Orthorhombic Cs2CaICl3 from first principles

This crystal was built from Cs2CaI4 (I4/mmm; itself a constructed crystal) by replacing 75% of the I by Cl in an ordered pattern.

Method
The geometry is from r2SCAN (our DFT code, 500 eV cutoff) under symmetry constraints. Single-point runs followed with the hybrid HSE06 (VASP). Values from PBEsol (our DFT code) follow a separate relaxation.

Computing times, on virtual CPUs of a shared AMD EPYC server
Method | k-points | One run
r2SCAN (our DFT code) | 4×4×4 | 42 s on 1 CPU
PBEsol (our DFT code) | 4×4×4 | 22 s on 1 CPU
r2SCAN+D3(BJ) (our DFT code) | 4×4×4 | 23 s on 1 CPU
HSE06 (VASP) | 3×3×3 | not given
One run is the wall time to compute the 7-atom cell from scratch, at fixed geometry with those k-points, plus any analysis of its bands, orbitals and charges, which differs between methods. Semilocal runs correct the energies, forces and stresses of HSE06 (VASP) for a coarse k-mesh, and a single run's time leaves them out.

A machine-learned potential finds that this structure, once disturbed, distorts and gains at least 23 meV per atom. Spin-orbit coupling is left out of the properties listed below, though the crystal holds I. The formation energy's elemental references include the I2 molecule. The HSE06 k-mesh is coarse, which can put its gap about 0.05 eV off.

Structure
The crystal is orthorhombic (Immm). Its primitive cell in POSCAR format:
Cs2CaICl3
1.0
0 -5.4237 0
-6.0731 0 0
3.0366 2.7119 -8.7807
Ca I Cl Cs
1 1 3 2
Direct
0 0 0
0 0.5 0
0.5 0 0
0.8445 0.8445 0.689
0.1555 0.1555 0.311
0.651 0.651 0.3021
0.349 0.349 0.6979

Ca has 4 Cl at 2.71 to 2.73 and 2 I at 3.04 Å.

Stability
At 0 K, r2SCAN finds it unstable, with imaginary vibration at the zone centre (down to 32i cm⁻¹).

Properties
Property | Method and value
Band gap (eV) | r2SCAN gives 4.99, HSE06 gives 5.47, PBEsol gives 4.42
Formation energy (eV/atom) | r2SCAN gives −2.323, PBEsol gives −2.089
Volume per atom (Å³) | r2SCAN gives 41.32, PBEsol gives 39.70
Harmonic-mean electron mass (m_e) | r2SCAN gives 0.458, HSE06 gives 0.439, PBEsol gives 0.422
Long-wavelength refractive index | r2SCAN gives 1.59, PBEsol gives 1.65

In r2SCAN the gap is indirect; the valence edge is mainly I p and Cl p.